Relaxed crystal structures

Ga7AlAs8 (F-43m), relaxed in HSE06:
{"group": "F-43m", "cell": {"a": 11.363}, "sites": [["Ga", "4a", 0, 0, 0], ["Ga", "24g", 0.0002, 0.25, 0.25], ["Al", "4b", 0.5, 0.5, 0.5], ["As", "16e", 0.3752, 0.3752, 0.3752], ["As", "16e", 0.875, 0.875, 0.875]]}

In7AlAs8 (F-43m), relaxed in HSE06:
{"group": "F-43m", "cell": {"a": 12.105}, "sites": [["In", "4a", 0, 0, 0], ["In", "24g", 0.0004, 0.25, 0.25], ["Al", "4b", 0.5, 0.5, 0.5], ["As", "16e", 0.3801, 0.3801, 0.3801], ["As", "16e", 0.875, 0.875, 0.875]]}

In7AlP8 (F-43m), relaxed in HSE06:
{"group": "F-43m", "cell": {"a": 11.692}, "sites": [["In", "4a", 0, 0, 0], ["In", "24g", 0.0005, 0.25, 0.25], ["Al", "4b", 0.5, 0.5, 0.5], ["P", "16e", 0.3804, 0.3804, 0.3804], ["P", "16e", 0.875, 0.875, 0.875]]}

Ga7AlP8 (F-43m), relaxed in HSE06:
{"group": "F-43m", "cell": {"a": 10.932}, "sites": [["Ga", "4a", 0, 0, 0], ["Ga", "24g", 0.0001, 0.25, 0.25], ["Al", "4b", 0.5, 0.5, 0.5], ["P", "16e", 0.3751, 0.3751, 0.3751], ["P", "16e", 0.875, 0.875, 0.875]]}

Ga7AlSb8 (F-43m), relaxed in HSE06:
{"group": "F-43m", "cell": {"a": 12.282}, "sites": [["Ga", "4a", 0, 0, 0], ["Ga", "24g", 0.0001, 0.25, 0.25], ["Al", "4b", 0.5, 0.5, 0.5], ["Sb", "16e", 0.3749, 0.3749, 0.3749], ["Sb", "16e", 0.875, 0.875, 0.875]]}

AlSb (F-43m), relaxed in HSE06:
{"group": "F-43m", "cell": {"a": 6.174}, "sites": [["Al", "4a", 0, 0, 0], ["Sb", "4c", 0.25, 0.25, 0.25]]}

In7AlSb8 (F-43m), relaxed in HSE06:
{"group": "F-43m", "cell": {"a": 12.989}, "sites": [["In", "4a", 0, 0, 0], ["In", "24g", 0.0005, 0.25, 0.25], ["Al", "4b", 0.5, 0.5, 0.5], ["Sb", "16e", 0.3792, 0.3792, 0.3792], ["Sb", "16e", 0.8749, 0.8749, 0.8749]]}
